Relaxed structures from a DFT study of rutile TiO2; (001) film at +2% biaxial strain

They can include metastable forms, forms that only their symmetry keeps from distorting, and reference structures, such as a clean host or a free molecule. Many lattices were held, and may come from another functional. Learned potentials proposed many of the starting structures, and made any amorphous part.

A crystal, started in the rutile structure (TiO2), relaxed in r2SCAN+rVV10 while clamped as a (001) film:
{"group": "I-4", "cell": {"a": 6.612, "c": 11.682}, "sites": [["O", "8g", 0.0556, 0.2499, 0.0626], ["O", "8g", 0.0556, 0.2504, 0.5627], ["O", "8g", 0.0558, 0.2499, 0.8124], ["O", "8g", 0.0559, 0.2499, 0.3123], ["Ti", "8g", 0.2335, 0.7548, 0.8126], ["Ti", "8g", 0.2359, 0.2584, 0.4377]]}

A crystal, started in the rutile structure (TiO2), relaxed in LDA while clamped as a (001) film:
{"group": "I-4", "cell": {"a": 6.566, "c": 11.545}, "sites": [["O", "8g", 0.0548, 0.25, 0.3122], ["O", "8g", 0.0549, 0.2499, 0.563], ["O", "8g", 0.0552, 0.2503, 0.0622], ["O", "8g", 0.0555, 0.2499, 0.8126], ["Ti", "8g", 0.2382, 0.7531, 0.8126], ["Ti", "8g", 0.2394, 0.2566, 0.4376]]}
